Relaxed structures from a DFT study of one Ar atom in borophosphosilicate glass with three B and two P to 14 Si (modelled as Si28B6P4O75)

They can include metastable forms, forms that only their symmetry keeps from distorting, and reference structures, such as a clean host or a free molecule. Many lattices were held, and may come from another functional. Learned potentials proposed many of the starting structures, and made any amorphous part.

A cell of the film with one added Ar (1 Ar, 6 B, 75 O, 4 P and 28 Si atoms), relaxed in r2SCAN+rVV10:
114
Lattice="11.5217 0.0742 -0.0318 0.0749 11.6752 -0.374 -0.0308 -0.3733 11.58" pbc="T T T"
O 6.083 11.212 0.036
Si 7.087 0.748 0.326
O 2.039 3.41 0.267
Si 8.524 8.064 0.297
O 3.568 10.498 0.279
Si 0.146 0.852 0.447
Si 3.606 3.794 0.442
O 1.795 6.685 0.503
O 9.199 9.504 0.512
O 3.87 5.402 0.557
O 11.047 11.396 0.845
O 8.446 0.36 1.1
O 6.451 2.024 1.122
O 9.371 5.021 1.124
O 4.029 7.862 1.09
Si 4.885 10.919 1.088
P 3.207 6.676 1.192
Si 9.544 10.9 1.229
O 0.264 2.205 1.322
B 1.154 3.237 1.305
O 4.133 3.181 1.831
O 8.31 7.373 1.753
Si 5.243 2.084 2.206
O 5.433 9.897 2.195
O 4.517 0.641 2.266
Si 8.82 5.938 2.34
O 1.217 4.105 2.352
O 2.866 6.344 2.688
O 9.463 10.726 2.829
O 7.53 5.252 3.036
O 10.076 6.135 3.33
O 5.226 5.41 3.46
B 5.538 9.915 3.546
O 5.785 2.521 3.672
B 6.492 5.885 3.664
Si 1.498 3.866 3.926
Si 3.739 5.754 3.938
O 6.733 9.563 4.096
O 11.334 0.438 4.233
O 1.579 2.28 4.152
Si 10.292 11 4.182
O 4.477 10.271 4.336
O 2.937 4.441 4.397
O 6.668 6.998 4.414
O 11.043 9.658 4.71
O 0.347 4.621 4.76
Si 10.608 5.707 4.791
Si 1.048 1.047 5.029
O 8.87 8.322 4.986
Si 7.273 8.355 5.001
O 6.942 0.909 5.087
P 5.792 1.988 5.136
O 3.694 6.848 5.162
Si 3.831 11.426 5.236
O 2.201 -0.052 5.25
O 4.466 1.178 5.253
O 9.297 11.507 5.361
O 9.39 4.947 5.519
O 11.078 7.071 5.552
Si 10.339 8.511 5.614
O 8.849 2.42 6.111
Si 8.166 0.966 6.204
O 5.972 2.989 6.171
O 0.523 1.637 6.433
O 6.856 8.581 6.54
O 5.441 5.649 6.601
P 4.29 6.542 6.593
Si 9.237 3.867 6.718
O 3.978 11.095 6.8
O 10.307 9.029 7.141
O 4.65 7.948 7.178
O 10.72 3.811 7.398
O 3.024 6.037 7.384
O 1.804 3.672 7.521
B 6.028 8.126 7.501
O 7.461 0.535 7.58
Si 0.474 2.782 7.552
O 8.171 4.495 7.727
O 11.003 11.391 8.193
Si 2.775 4.695 8.296
Si 10.149 9.983 8.415
O 5.943 10.714 8.533
Si 4.449 -0.213 8.646
O 4.172 3.988 8.557
Si 7.413 11.427 8.608
O 4.702 1.383 8.707
O 9.417 1.733 8.732
O 6.5 7.924 8.735
O 8.614 10.336 8.74
O 0.405 1.91 8.964
P 10.647 1.124 9.217
Si 7.613 4.424 9.227
Si 4.997 2.841 9.319
O 3.428 10.975 9.348
O 6.55 3.227 9.378
O 2.088 5.114 9.692
O 6.902 5.804 9.686
O 10.841 9.266 9.672
B 6.854 7.16 9.794
Ar 3.917 7.525 9.892
O 0.528 7.204 9.953
B 0.502 8.564 9.988
O 8.907 4.218 10.189
O 7.333 0.65 10.341
O 1.625 9.265 10.28
Si 2.573 10.516 10.632
O 10.638 0.889 10.744
Si 1.056 5.87 10.666
O 4.416 2.795 10.832
O 11.361 4.928 10.961
O 7.161 7.807 10.97
O 9.491 6.7 11.056
Si 9.766 5.103 11.209
O 1.563 0.075 11.475

A cell of the film with one added Ar (1 Ar, 6 B, 75 O, 4 P and 28 Si atoms), relaxed in r2SCAN+rVV10:
114
Lattice="11.5217 0.0742 -0.0318 0.0749 11.6752 -0.374 -0.0308 -0.3733 11.58" pbc="T T T"
O 1.718 0.246 0.016
O 1.891 3.194 0.173
O 6.294 11.04 0.231
O 4.182 7.571 0.268
Si 8.427 8.107 0.264
O 3.76 10.344 0.292
Si 7.138 0.69 0.373
Si 3.454 3.579 0.36
O 1.751 6.749 0.379
Si 0.252 0.685 0.477
Ar 6.415 4.995 0.529
O 9.064 9.565 0.461
O 3.596 5.163 0.61
O 11.092 11.228 0.813
P 3.241 6.648 0.872
O 8.575 0.465 1.071
O 6.405 1.929 1.133
O 9.433 5.127 1.105
Si 5.028 10.724 1.198
Si 9.552 10.899 1.201
B 1.062 3.098 1.268
O 0.291 1.992 1.437
O 3.99 2.886 1.711
O 8.252 7.418 1.728
Si 5.19 1.941 2.204
O 1.082 4.084 2.213
Si 8.844 6.021 2.327
O 4.626 0.439 2.377
O 3.11 6.749 2.441
O 5.443 9.663 2.354
O 9.448 10.733 2.801
O 7.621 5.298 3.106
O 10.091 6.301 3.311
O 5.29 5.554 3.39
O 5.684 2.515 3.642
Si 3.769 5.944 3.713
B 6.568 5.93 3.714
B 5.381 9.829 3.718
Si 1.467 3.973 3.784
O 2.929 4.613 4.012
Si 10.286 11.052 4.142
O 11.338 0.481 4.165
O 1.567 2.412 4.165
O 4.241 10.334 4.278
O 6.442 9.516 4.513
O 6.773 6.966 4.555
O 0.392 4.784 4.666
O 10.995 9.705 4.709
Si 10.614 5.814 4.756
Si 0.974 1.176 5.009
O 3.597 6.938 5.013
O 6.928 0.991 5.117
P 5.754 2.044 5.131
O 8.767 8.513 5.237
O 4.458 1.202 5.32
Si 7.18 8.316 5.295
Si 3.745 11.487 5.277
O 2.123 0.113 5.362
O 9.424 4.984 5.453
O 11.016 7.155 5.578
O 9.223 -0.077 5.675
Si 10.309 8.605 5.684
O 8.86 2.492 6.137
O 5.933 3.103 6.106
Si 8.183 1.038 6.197
O 0.328 1.776 6.356
O 5.293 5.755 6.53
P 4.131 6.63 6.468
Si 9.227 3.962 6.693
O 3.943 11.083 6.82
O 6.798 8.311 6.875
O 4.417 8.051 7.061
O 2.88 6.082 7.247
O 10.435 9.099 7.212
O 1.77 3.711 7.423
O 10.678 3.94 7.441
Si 0.411 2.876 7.517
O 7.592 0.594 7.617
O 8.124 4.586 7.657
B 5.71 8.112 7.662
Si 2.727 4.75 8.195
Si 10.243 10.093 8.444
O 6.012 10.739 8.43
O 10.885 -0.133 8.467
O 4.117 4.029 8.469
Si 4.508 -0.183 8.62
O 4.762 1.416 8.581
O 8.686 10.363 8.791
O 0.421 2.001 8.922
Si 7.397 -0.231 8.987
O 9.421 1.871 8.96
O 5.776 7.988 9
Si 4.953 2.882 9.226
Si 7.545 4.55 9.15
P 10.685 1.215 9.256
O 6.486 3.343 9.323
O 3.586 11.038 9.429
O 6.846 5.965 9.469
O 2.065 5.194 9.596
O 11.083 9.52 9.692
B 6.567 7.243 9.832
O 0.465 7.284 9.83
B 0.65 8.63 9.916
O 8.797 4.357 10.166
O 1.889 9.126 10.187
O 7.275 0.607 10.376
Si 1.003 5.947 10.539
O 10.845 0.837 10.741
O 4.299 2.731 10.706
Si 2.763 10.402 10.66
O 11.303 5.011 10.82
O 9.436 6.797 11.021
O 7.038 7.822 10.981
Si 9.725 5.202 11.155

A cell of the film (6 B, 75 O, 4 P and 28 Si atoms), relaxed in r2SCAN+rVV10:
113
Lattice="11.5217 0.0742 -0.0318 0.0749 11.6752 -0.374 -0.0308 -0.3733 11.58" pbc="T T T"
O 1.988 3.341 0.219
Si 8.485 8.108 0.241
O 4.172 7.694 0.303
O 3.753 10.424 0.324
O 6.306 11.064 0.26
Si 7.163 0.701 0.389
Si 3.57 3.646 0.381
O 1.837 6.619 0.368
Si 0.278 0.732 0.467
O 9.166 9.542 0.472
O 3.878 5.232 0.552
O 11.138 11.281 0.835
P 3.327 6.658 0.863
O 8.606 0.447 1.062
O 9.46 5.099 1.08
O 6.466 1.957 1.161
Si 5.034 10.769 1.222
Si 9.602 10.902 1.202
B 1.129 3.175 1.281
O 0.369 2.054 1.397
O 4.073 2.96 1.747
O 8.256 7.391 1.681
Si 5.251 1.983 2.236
O 1.093 4.129 2.255
Si 8.807 5.976 2.273
O 4.662 0.49 2.402
O 3.135 6.711 2.427
O 5.429 9.68 2.358
O 9.473 10.74 2.801
O 7.529 5.216 2.917
O 9.996 6.254 3.325
O 5.27 5.559 3.425
O 5.734 2.535 3.688
Si 3.754 5.947 3.735
B 6.578 5.864 3.664
B 5.309 9.78 3.721
Si 1.441 3.992 3.83
O 2.896 4.64 4.086
Si 10.304 11.056 4.147
O 11.372 0.465 4.162
O 1.555 2.429 4.198
O 4.181 10.349 4.249
O 6.95 6.83 4.537
O 6.294 9.344 4.548
O 0.332 4.78 4.691
O 10.99 9.7 4.722
Si 10.54 5.796 4.769
Si 0.964 1.19 5.038
O 3.578 6.975 5.012
O 6.93 0.962 5.149
P 5.768 2.028 5.166
O 8.723 8.594 5.244
O 4.461 1.199 5.316
Si 7.164 8.218 5.297
Si 3.744 11.49 5.289
O 2.117 0.153 5.452
O 9.361 4.966 5.483
O 10.936 7.148 5.571
O 9.255 -0.045 5.676
Si 10.268 8.615 5.688
Si 8.185 1.024 6.23
O 8.808 2.501 6.21
O 5.942 3.063 6.169
O 0.252 1.789 6.353
O 5.275 5.73 6.466
P 4.116 6.612 6.454
Si 9.18 3.975 6.749
O 4.008 11.04 6.807
O 6.805 8.177 6.883
O 4.414 8.007 7.095
O 2.88 6.031 7.227
O 10.423 9.088 7.221
O 1.75 3.68 7.401
Si 0.371 2.878 7.522
O 10.646 3.956 7.477
O 7.595 0.521 7.63
O 8.094 4.638 7.718
B 5.718 8.017 7.679
Si 2.742 4.69 8.168
O 4.124 3.953 8.44
O 10.91 -0.164 8.507
Si 10.261 10.062 8.472
O 6.035 10.676 8.471
Si 4.539 -0.24 8.624
O 4.789 1.359 8.601
Si 7.488 11.403 8.645
O 8.711 10.337 8.844
O 9.412 1.831 8.933
O 0.407 1.997 8.925
O 5.781 7.868 9.01
Si 4.972 2.831 9.229
Si 7.538 4.516 9.222
P 10.68 1.199 9.261
O 6.503 3.289 9.347
O 3.59 10.976 9.403
O 2.1 5.138 9.574
O 6.807 5.873 9.697
O 11.104 9.466 9.706
O 0.525 7.245 9.859
B 6.577 7.2 9.896
B 0.68 8.594 9.952
O 8.824 4.297 10.182
O 1.9 9.111 10.257
O 7.282 0.598 10.387
Si 1.054 5.886 10.533
O 4.345 2.701 10.721
Si 2.766 10.413 10.666
O 10.822 0.862 10.758
O 11.333 4.974 10.806
O 9.464 6.769 10.989
O 7.105 7.891 10.951
Si 9.757 5.174 11.138
O 1.692 -0.082 11.528

A cell of the film with one added Ar (1 Ar, 6 B, 75 O, 4 P and 28 Si atoms), relaxed in r2SCAN+rVV10:
114
Lattice="11.4951 -0.2187 0.25 -0.2227 11.9696 -0.2084 0.2532 -0.2089 11.893" pbc="T T T"
B 1.71 1.516 0.148
O 4.779 7.09 0.267
O 1.954 2.848 0.355
O 3.912 4.62 0.634
O 6.526 5.217 0.565
O 5.245 9.592 0.942
O 11.277 10.06 0.871
Si 5.051 5.702 1.04
O 1.039 0.764 1.075
O 4.542 1.387 1.121
O 8.613 3.656 1.159
Si 2.719 3.805 1.4
Si 0.616 11.305 1.578
Ar 9.634 6.624 1.91
O 2.034 10.688 2.043
O 1.727 4.827 2.128
B 4.431 2.034 2.341
O 6.374 11.594 2.288
Si 5.681 10.146 2.389
O 7.899 1.721 2.516
O 3.438 2.915 2.56
P 8.5 3.162 2.621
O 5.034 5.923 2.63
O 10.022 2.84 2.912
O 6.761 9.168 3.121
O 11.18 11.212 3.134
Si 6.704 0.976 3.331
O 5.346 1.828 3.318
O 4.364 10.365 3.271
Si 2.796 10.639 3.48
O 8.639 10.568 3.547
O 7.798 4.026 3.555
Si 1.484 5.418 3.603
O 1.943 6.967 3.613
B 7.98 9.365 3.725
O 0.588 2.393 3.917
Si 9.949 11.316 4.134
O 11.401 5.167 4.154
Si 5.16 6.32 4.188
P 10.645 2.288 4.281
O 2.78 0.116 4.388
O 2.249 9.421 4.39
O 9.854 0.959 4.549
O 4.308 7.683 4.463
O 8.544 8.392 4.498
O 6.676 6.567 4.6
Si 2.714 7.905 4.676
O 2.262 4.635 4.783
O 7.089 0.807 4.908
O 4.577 5.138 5.116
O 9.147 5.868 5.162
O 10.057 3.284 5.343
Si 8.05 7.031 5.252
Si 10.401 4.918 5.378
B 3.424 4.529 5.502
O 10.275 10.687 5.58
B 2.749 0.396 5.728
O 2.193 1.533 6.229
O 2.329 7.465 6.179
P 6.303 0.831 6.272
O 5.083 1.616 6.293
O 5.842 11.27 6.315
O 2.955 11.368 6.366
O 3.415 3.857 6.685
O 11.072 5.233 6.801
O 7.872 7.382 6.818
O 8.059 10.165 7.037
Si 9.587 10.723 7.039
O 7.38 1.264 7.313
Si 2.405 2.743 7.275
Si 6.499 10.319 7.462
O 0.96 3.432 7.57
O 5.605 8.995 7.593
O 9.8 0.318 7.704
B 2.598 11.378 7.674
Si 2.161 7.368 7.779
Si 0.372 4.903 7.855
O 10.45 9.794 8.025
O 1.29 11.139 7.998
O 1.559 5.937 8.199
O 1.121 8.519 8.217
Si 8.691 1.33 8.297
Si 7.745 6.833 8.319
O 9.145 2.855 8.371
O 8.393 5.366 8.382
O 3.599 7.552 8.491
Si 0.394 9.912 8.492
O 2.946 2.227 8.713
O 3.493 11.698 8.651
O 6.174 6.759 8.757
Si 5.108 7.99 8.786
O 6.407 11.04 8.888
Si 9.213 4.247 9.196
O 10.776 4.639 9.312
O 8.519 7.876 9.306
Si 3.456 1.086 9.72
O 8.358 0.826 9.805
O 0.133 10.083 10.091
Si 7.339 11.479 10.12
O 5.212 8.689 10.257
O 4.848 1.52 10.4
O 8.329 10.265 10.509
O 8.516 4.117 10.635
Si 8.54 8.667 10.716
O 2.363 0.729 10.871
O 0.892 7.971 11.336
O 9.953 8.465 11.486
P 11.471 8.875 11.55
O 6.619 -0.075 11.56
O 7.377 8.052 11.649
Si 5.743 1.279 11.711
Si 5.759 8.245 11.723
O 6.76 2.507 11.842
Si 7.694 3.794 11.959

A cell of the film with one added Ar (1 Ar, 6 B, 75 O, 4 P and 28 Si atoms), relaxed in r2SCAN+rVV10:
114
Lattice="11.4951 -0.2187 0.25 -0.2227 11.9696 -0.2084 0.2532 -0.2089 11.893" pbc="T T T"
B 1.709 1.516 0.139
O 1.978 2.848 0.326
O 4.758 7.121 0.289
O 6.51 5.247 0.519
O 3.904 4.643 0.638
O 5.237 9.627 0.934
O 11.29 10.082 0.852
Si 5.047 5.723 1.037
O 1.047 0.783 1.086
O 4.571 1.396 1.14
O 8.578 3.701 1.17
Si 2.716 3.81 1.387
Si 0.623 11.316 1.572
O 2.04 10.692 2.033
O 1.702 4.816 2.11
O 6.371 11.602 2.314
B 4.425 2.04 2.357
Si 5.677 10.153 2.39
O 7.847 1.757 2.51
O 3.43 2.924 2.553
P 8.466 3.19 2.624
O 5.076 5.921 2.631
O 9.987 2.849 2.901
O 6.757 9.162 3.104
O 11.183 11.214 3.125
O 4.361 10.357 3.278
Si 6.682 0.989 3.35
O 5.31 1.82 3.359
Si 2.791 10.628 3.474
O 8.643 10.55 3.527
O 7.778 4.049 3.573
Si 1.458 5.409 3.584
O 1.935 6.953 3.598
B 7.981 9.349 3.702
O 0.566 2.391 3.885
O 11.373 5.172 4.133
Si 9.944 11.314 4.114
Si 5.155 6.308 4.195
P 10.623 2.286 4.259
O 2.767 0.097 4.392
O 2.237 9.406 4.374
O 9.833 0.955 4.519
O 4.298 7.671 4.451
O 8.544 8.366 4.463
O 6.654 6.562 4.667
Si 2.704 7.89 4.662
O 2.228 4.619 4.767
O 7.088 0.822 4.922
O 4.545 5.119 5.096
O 9.136 5.858 5.184
O 10.047 3.276 5.334
Si 8.051 7.032 5.266
Si 10.396 4.909 5.375
B 3.392 4.507 5.48
O 10.271 10.7 5.564
B 2.731 0.363 5.733
O 2.17 1.497 6.235
O 2.32 7.456 6.167
P 6.31 0.848 6.291
O 5.096 1.641 6.322
O 5.835 11.293 6.34
O 2.944 11.338 6.369
O 3.387 3.826 6.657
O 11.09 5.21 6.79
O 7.915 7.425 6.828
O 8.061 10.191 7.026
Si 9.594 10.734 7.028
O 7.402 1.265 7.323
Si 2.394 2.711 7.273
Si 6.508 10.34 7.475
O 0.954 3.401 7.581
O 5.602 9.023 7.595
O 9.822 0.325 7.709
B 2.594 11.341 7.68
Si 0.388 4.884 7.848
Si 2.174 7.347 7.767
O 10.455 9.776 7.987
O 1.292 11.097 8.017
O 1.589 5.907 8.18
O 1.12 8.481 8.223
Si 8.715 1.343 8.302
Si 7.791 6.878 8.332
O 9.153 2.875 8.367
O 8.446 5.414 8.39
O 3.62 7.536 8.465
Si 0.381 9.871 8.485
O 2.955 2.194 8.705
Ar 5.762 3.796 8.71
O 3.492 11.664 8.653
O 6.221 6.814 8.77
Si 5.116 8.009 8.782
O 6.443 11.037 8.915
Si 9.235 4.266 9.196
O 10.803 4.638 9.314
O 8.566 7.912 9.328
Si 3.446 1.051 9.721
O 8.39 0.837 9.812
O 0.068 10.029 10.075
Si 7.378 11.492 10.141
O 5.18 8.703 10.258
O 4.83 1.46 10.424
O 8.369 10.282 10.547
O 8.541 4.134 10.635
Si 8.551 8.679 10.752
O 2.335 0.711 10.861
O 0.889 7.964 11.358
O 6.662 -0.056 11.583
O 7.353 8.069 11.64
O 9.936 8.438 11.57
P 11.456 8.858 11.568
Si 5.756 1.28 11.719
Si 5.738 8.27 11.723
O 6.748 2.533 11.805
Si 7.683 3.818 11.938

A cell of the film with one added Ar (1 Ar, 6 B, 75 O, 4 P and 28 Si atoms), relaxed in r2SCAN+rVV10:
114
Lattice="11.4951 -0.2187 0.25 -0.2227 11.9696 -0.2084 0.2532 -0.2089 11.893" pbc="T T T"
B 1.701 1.546 0.146
O 1.944 2.879 0.345
O 4.772 7.117 0.27
O 3.903 4.647 0.636
O 6.516 5.241 0.564
O 5.238 9.622 0.935
O 11.27 10.096 0.864
Si 5.043 5.728 1.041
O 1.035 0.797 1.079
O 4.536 1.418 1.117
O 8.602 3.678 1.152
Si 2.708 3.832 1.396
Si 0.61 11.335 1.576
Ar 9.565 6.659 1.907
O 2.028 10.715 2.038
O 1.714 4.854 2.124
B 4.418 2.06 2.339
O 6.363 11.62 2.29
Si 5.674 10.17 2.384
O 7.882 1.75 2.514
O 3.421 2.938 2.557
P 8.487 3.19 2.616
O 5.029 5.948 2.631
O 10.009 2.865 2.907
O 6.756 9.191 3.111
O 11.176 11.239 3.133
Si 6.69 1.003 3.331
O 5.33 1.853 3.319
O 4.356 10.383 3.268
O 7.787 4.058 3.547
O 8.634 10.59 3.536
Si 2.789 10.663 3.476
Si 1.472 5.444 3.599
O 1.931 6.994 3.61
B 7.974 9.389 3.717
O 0.575 2.421 3.913
Si 9.941 11.341 4.129
O 11.389 5.193 4.151
Si 5.15 6.345 4.189
P 10.631 2.313 4.277
O 2.776 0.14 4.384
O 2.24 9.447 4.388
O 9.842 0.983 4.543
O 4.297 7.708 4.462
O 8.534 8.419 4.496
O 6.665 6.594 4.606
Si 2.703 7.93 4.673
O 2.252 4.661 4.779
O 7.078 0.834 4.907
O 4.567 5.162 5.116
O 9.137 5.894 5.162
O 10.042 3.309 5.338
Si 8.042 7.059 5.253
Si 10.39 4.942 5.376
B 3.413 4.554 5.5
O 10.262 10.711 5.575
B 2.743 0.419 5.724
O 2.183 1.556 6.223
O 2.316 7.491 6.177
P 6.293 0.857 6.272
O 5.075 1.645 6.296
O 5.829 11.297 6.314
O 2.951 11.394 6.363
O 3.403 3.88 6.681
O 11.062 5.254 6.798
O 7.869 7.413 6.818
O 8.047 10.196 7.037
Si 9.576 10.749 7.035
O 7.373 1.288 7.313
Si 2.395 2.764 7.271
Si 6.487 10.346 7.461
O 0.949 3.452 7.568
O 5.594 9.021 7.591
O 9.794 0.344 7.699
B 2.587 11.397 7.67
Si 2.151 7.39 7.776
Si 0.364 4.924 7.851
O 10.437 9.817 8.021
O 1.279 11.154 7.986
O 1.552 5.957 8.194
O 1.106 8.536 8.218
Si 8.684 1.354 8.295
Si 7.74 6.858 8.317
O 9.136 2.88 8.371
O 8.386 5.391 8.374
O 3.59 7.577 8.487
Si 0.382 9.932 8.487
O 2.937 2.245 8.707
O 3.478 11.714 8.652
O 6.168 6.785 8.753
Si 5.099 8.014 8.782
O 6.393 11.066 8.888
Si 9.205 4.273 9.192
O 10.769 4.662 9.311
O 8.517 7.896 9.308
Si 3.444 1.106 9.716
O 8.353 0.846 9.801
O 0.123 10.108 10.085
Si 7.33 11.502 10.117
O 5.203 8.711 10.254
O 4.837 1.539 10.395
O 8.318 10.287 10.505
O 8.507 4.15 10.631
Si 8.533 8.691 10.716
O 2.351 0.755 10.87
O 0.886 8.003 11.34
O 9.945 8.494 11.488
P 11.463 8.906 11.549
O 6.613 -0.048 11.56
O 7.368 8.075 11.646
Si 5.735 1.305 11.705
Si 5.751 8.27 11.721
O 6.751 2.535 11.826
Si 7.684 3.821 11.953

A cell of the film with one added Ar (1 Ar, 6 B, 75 O, 4 P and 28 Si atoms), relaxed in r2SCAN+rVV10:
114
Lattice="11.4951 -0.2187 0.25 -0.2227 11.9696 -0.2084 0.2532 -0.2089 11.893" pbc="T T T"
Si 7.431 3.98 0.095
B 1.741 1.464 0.186
O 4.746 7.057 0.289
O 1.963 2.803 0.381
O 6.503 5.189 0.579
O 3.9 4.585 0.668
O 11.275 10.02 0.901
O 5.206 9.558 0.963
O 1.071 0.714 1.114
O 4.526 1.368 1.131
Si 5.033 5.674 1.066
O 8.603 3.673 1.202
Si 2.711 3.766 1.431
Si 0.621 11.258 1.61
O 2.033 10.634 2.08
O 1.71 4.785 2.152
O 6.368 11.557 2.283
B 4.424 2.005 2.358
Si 5.665 10.113 2.403
O 7.897 1.69 2.516
O 3.429 2.879 2.595
P 8.492 3.134 2.648
O 5.033 5.9 2.655
O 10.015 2.807 2.929
O 6.747 9.132 3.127
O 11.177 11.175 3.16
Si 6.703 0.937 3.329
O 5.35 1.796 3.323
O 4.364 10.342 3.307
Si 2.792 10.599 3.517
O 7.785 3.969 3.605
Si 1.46 5.381 3.623
O 1.932 6.927 3.636
O 8.632 10.522 3.553
B 7.968 9.321 3.729
O 0.577 2.349 3.938
Si 9.936 11.277 4.147
O 11.372 5.139 4.159
Si 5.14 6.278 4.219
P 10.633 2.248 4.298
O 2.766 0.072 4.429
O 2.244 9.379 4.423
O 4.292 7.641 4.5
O 8.527 8.341 4.499
O 9.837 0.92 4.558
O 6.651 6.522 4.655
Si 2.697 7.861 4.706
O 2.223 4.594 4.812
O 7.075 0.748 4.907
O 4.544 5.087 5.125
O 9.126 5.828 5.185
Si 8.035 6.994 5.28
O 10.047 3.244 5.361
Si 10.383 4.88 5.392
B 3.392 4.481 5.52
O 10.249 10.653 5.597
B 2.726 0.339 5.772
O 2.299 7.419 6.205
P 6.275 0.774 6.264
O 2.171 1.473 6.284
O 5.048 1.549 6.272
O 5.822 11.214 6.318
O 2.907 11.296 6.404
O 3.39 3.806 6.702
O 11.059 5.194 6.812
O 7.878 7.362 6.846
O 8.04 10.131 7.064
Si 9.566 10.695 7.058
O 7.342 1.223 7.308
Si 2.381 2.7 7.31
Si 6.474 10.269 7.473
O 0.935 3.39 7.596
O 5.579 8.944 7.597
O 9.77 0.292 7.716
B 2.587 11.341 7.722
Si 2.137 7.327 7.804
Si 0.348 4.863 7.872
O 10.445 9.775 8.037
O 1.294 11.107 8.099
O 1.53 5.899 8.227
O 1.105 8.486 8.246
Si 8.645 1.294 8.3
Si 7.74 6.806 8.346
O 9.094 2.82 8.385
O 8.372 5.334 8.397
O 3.58 7.5 8.509
Si 0.374 9.875 8.531
O 3.512 11.695 8.658
O 2.923 2.21 8.758
O 6.169 6.732 8.782
Si 5.087 7.95 8.801
O 6.364 10.972 8.906
Si 9.182 4.209 9.211
O 10.747 4.595 9.324
O 8.521 7.834 9.346
Si 3.47 1.069 9.746
O 8.289 0.781 9.796
O 0.063 10.021 10.123
Si 7.298 11.427 10.129
O 5.176 8.653 10.272
O 4.866 1.522 10.409
O 8.305 10.227 10.527
O 8.494 4.088 10.656
Si 8.516 8.63 10.756
O 2.414 0.673 10.918
Ar 10.906 1.72 11.079
O 0.849 7.917 11.362
O 6.588 -0.12 11.575
O 9.906 8.423 11.573
P 11.431 8.824 11.593
Si 5.742 1.253 11.73
O 7.336 8.02 11.669
Si 5.72 8.213 11.742
O 6.779 2.461 11.889

A cell of the film (6 B, 75 O, 4 P and 28 Si atoms), relaxed in r2SCAN+rVV10:
113
Lattice="11.4951 -0.2187 0.25 -0.2227 11.9696 -0.2084 0.2532 -0.2089 11.893" pbc="T T T"
B 1.717 1.517 0.132
O 1.953 2.851 0.337
O 4.749 7.107 0.278
O 6.507 5.234 0.52
O 3.904 4.628 0.641
O 5.238 9.611 0.936
O 11.285 10.053 0.869
Si 5.043 5.714 1.033
O 1.033 0.766 1.051
O 4.559 1.4 1.115
O 8.594 3.719 1.193
Si 2.709 3.804 1.392
Si 0.615 11.312 1.565
O 2.036 10.709 2.036
O 1.71 4.82 2.119
B 4.423 2.034 2.339
O 6.377 11.602 2.295
Si 5.677 10.156 2.386
O 7.868 1.751 2.514
O 3.421 2.908 2.551
P 8.478 3.188 2.641
O 5.072 5.927 2.624
O 9.999 2.85 2.918
O 6.753 9.17 3.114
O 11.173 11.228 3.116
Si 6.69 0.986 3.338
O 5.321 1.82 3.331
O 4.361 10.377 3.27
Si 2.791 10.643 3.476
O 8.637 10.56 3.537
O 7.78 4.034 3.595
Si 1.463 5.415 3.592
O 1.935 6.959 3.603
B 7.976 9.359 3.714
O 0.573 2.387 3.905
O 11.377 5.173 4.135
Si 9.944 11.319 4.118
Si 5.156 6.32 4.186
P 10.631 2.288 4.278
O 2.77 0.109 4.403
O 4.3 7.685 4.443
O 2.24 9.415 4.369
O 9.837 0.959 4.54
O 8.538 8.379 4.48
O 6.657 6.571 4.651
Si 2.706 7.902 4.661
O 2.231 4.627 4.777
O 7.08 0.815 4.915
O 4.549 5.133 5.088
O 9.137 5.865 5.167
O 10.055 3.283 5.348
Si 8.048 7.034 5.265
Si 10.395 4.918 5.374
B 3.401 4.522 5.484
O 10.28 10.69 5.561
B 2.732 0.371 5.746
O 2.326 7.468 6.168
P 6.302 0.831 6.285
O 2.188 1.51 6.256
O 5.081 1.614 6.318
O 5.841 11.27 6.324
O 2.915 11.328 6.376
O 3.408 3.848 6.664
O 11.079 5.233 6.79
O 7.906 7.398 6.833
O 8.069 10.173 7.025
Si 9.598 10.726 7.022
O 7.387 1.258 7.322
Si 2.406 2.739 7.278
Si 6.511 10.318 7.463
O 0.959 3.425 7.566
O 5.616 8.993 7.589
O 9.815 0.321 7.69
B 2.599 11.37 7.696
Si 0.379 4.901 7.844
Si 2.169 7.363 7.767
O 10.467 9.792 7.996
O 1.309 11.128 8.077
O 1.57 5.93 8.184
O 1.128 8.509 8.22
Si 8.704 1.323 8.298
Si 7.765 6.837 8.331
O 9.15 2.851 8.378
O 8.399 5.364 8.386
O 3.611 7.544 8.473
Si 0.389 9.894 8.502
O 3.524 11.727 8.631
O 2.959 2.252 8.723
O 6.192 6.767 8.761
Si 5.116 7.99 8.78
O 6.43 11.022 8.897
Si 9.224 4.246 9.198
O 10.786 4.64 9.305
O 8.543 7.865 9.333
Si 3.48 1.103 9.714
O 8.387 0.805 9.805
O 0.063 10.033 10.091
Si 7.361 11.466 10.129
O 5.201 8.69 10.252
O 4.873 1.534 10.396
O 8.342 10.249 10.537
O 8.541 4.118 10.643
Si 8.54 8.649 10.749
O 2.392 0.727 10.865
O 0.885 7.952 11.346
O 6.636 -0.072 11.561
O 9.931 8.423 11.561
P 11.451 8.845 11.57
Si 5.765 1.287 11.708
O 7.354 8.041 11.654
Si 5.739 8.253 11.724
O 6.788 2.509 11.843
Si 7.698 3.813 11.957
